Relaxed surfaces of Y2ZrN3 (P-3m1)

Miller indices refer to the conventional cell with roughly a = 3.4 Å, c = 8.3 Å. A slab's termination, or an adsorbate's site, needn't be the most stable one. Unless it was free, the lattice is the bulk crystal's, which may come from another functional.

A (10-12) slab (15 N, 10 Y and 5 Zr atoms), relaxed in r2SCAN:
30
Lattice="3.3661 0 0 0 10.1608 0 0 0 24.997" pbc="T T F"
Y 1.683 1.716 7.72
N 0 3.43 7.721
Y 1.683 5.14 7.761
N 0 10.015 7.759
N 0 6.914 7.859
Zr 1.683 8.475 7.942
N 1.683 1.74 10.036
N 1.683 8.42 10.032
Y 0 0.062 10.143
Y 0 3.463 10.126
N 1.683 5.218 10.111
Zr 0 6.769 10.173
N 0 6.744 12.444
N 0 0.062 12.498
Y 1.683 1.794 12.512
Zr 1.683 5.143 12.498
Y 1.683 8.492 12.485
N 0 3.542 12.553
Zr 0 3.516 14.824
Y 0 0.062 14.854
N 1.683 5.068 14.886
Y 0 6.822 14.871
N 1.683 1.866 14.965
N 1.683 8.545 14.961
Zr 1.683 1.811 17.055
N 0 3.372 17.138
N 0 0.27 17.238
Y 1.683 5.145 17.236
N 0 6.856 17.276
Y 1.683 8.569 17.277

A (10-13) slab (18 N, 12 Y and 6 Zr atoms), relaxed in r2SCAN with the first 14 atoms held:
36
Lattice="3.3661 0 0 1.683 12.072 0 0 0 26.9459" pbc="T T F"
N 1.683 7.308 11.258
Y 3.366 9.041 11.669
N 1.683 10.717 12.021
Y 1.683 0.32 12.372
N 3.366 2.053 12.783
Zr 1.683 3.625 13.025
N 3.366 5.196 13.267
Y 1.683 6.929 13.679
N 3.366 8.605 14.03
Y 1.683 10.281 14.382
N 3.366 12.013 14.793
Zr 3.366 1.513 15.035
N 1.683 3.085 15.277
Y 3.366 4.817 15.688
Y 1.683 1.459 7.65
N 3.366 2.945 8.012
Y 1.683 4.648 8.427
N 3.366 6.279 8.82
Zr 1.683 7.775 9.201
N 3.366 9.309 9.348
Y 1.683 11.049 9.586
N 1.683 0.761 9.843
Y 3.366 2.425 10.376
N 1.683 4.163 10.725
Zr 3.366 5.682 11.073
N 1.683 6.479 16.094
Y 3.366 8.139 16.347
N 1.683 9.914 16.787
Zr 3.366 11.553 17.147
N 3.366 1.034 17.214
Y 1.683 2.725 17.688
N 3.366 4.348 18.012
Y 1.683 6.061 18.405
N 3.366 7.751 18.671
Zr 1.683 9.449 18.866
N 3.366 10.689 19.03
